Orthorhombic Na2HgBr2Cl2 from first principles

Na2HgBr2Cl2 was modelled from Na2HgBr4 (Cmmm; itself a constructed crystal) by replacing 50% of the Br by Cl in an ordered pattern.

Method
The geometry is from r2SCAN (our DFT code, 500 eV cutoff) under symmetry constraints. Single-point runs followed with the hybrid HSE06 (Quantum ESPRESSO). Values from PBEsol (our DFT code) follow a separate relaxation.

Computing times, on virtual CPUs of a shared Intel Xeon server
Method | k-points | One run
r2SCAN (our DFT code) | 4×4×6 | 59 s on 1 CPU
PBEsol (our DFT code) | 4×4×6 | 30 s on 1 CPU
SCAN (VASP) | 4×4×6 | not given
Hartree-Fock (VASP) | 2×2×3 | not given
HSE06 (Quantum ESPRESSO) | 2×2×3 | not given
One run is the wall time to compute the 7-atom cell from scratch, at fixed geometry with those k-points, plus any analysis of its bands, orbitals and charges, which differs between methods.

The HSE06 k-mesh misses a band edge, which was reached by a step of 0.17 eV along the r2SCAN bands. Spin-orbit coupling is left out of the properties listed below, though the crystal holds Hg. The formation energy's elemental references include the Br2 molecule.

Properties
Property | r2SCAN | HSE06 | PBEsol
Band gap (eV) | 2.29 | 2.80 | 1.86
Formation energy (eV/atom) | −1.461 | n/a | −1.292
Volume per atom (Å³) | 26.94 | n/a | 26.67
Mean static permittivity | 7.2 | n/a | 7.5

In r2SCAN the gap is nearly direct; the valence edge is mainly Br p; the conduction edge is mainly Hg s and Br p. Hartree-Fock typically makes a semiconductor's gap 5.9 eV too wide. Hartree-Fock in the program VASP disagrees on the band gap, giving 9.76 eV. The machine-learned potential PET-OMAD-S+D3(BJ) disagrees on the volume per atom, giving 24.74 Å³.

Stability
At 0 K, r2SCAN finds it unstable, with imaginary vibration at the zone centre (down to 35i cm⁻¹).

Structure
The crystal is orthorhombic (Cmmm). Its primitive cell in POSCAR format:
Na2HgBr2Cl2
1.0
3.926 -6.0412 0
3.926 6.0412 0
0 0 3.975
Na Br Cl Hg
2 2 2 1
Direct
0 0.5 0
0.5 0 0
0.2509 0.2509 0
0.7491 0.7491 0
0.7319 0.2681 0.5
0.2681 0.7319 0.5
0.5 0.5 0.5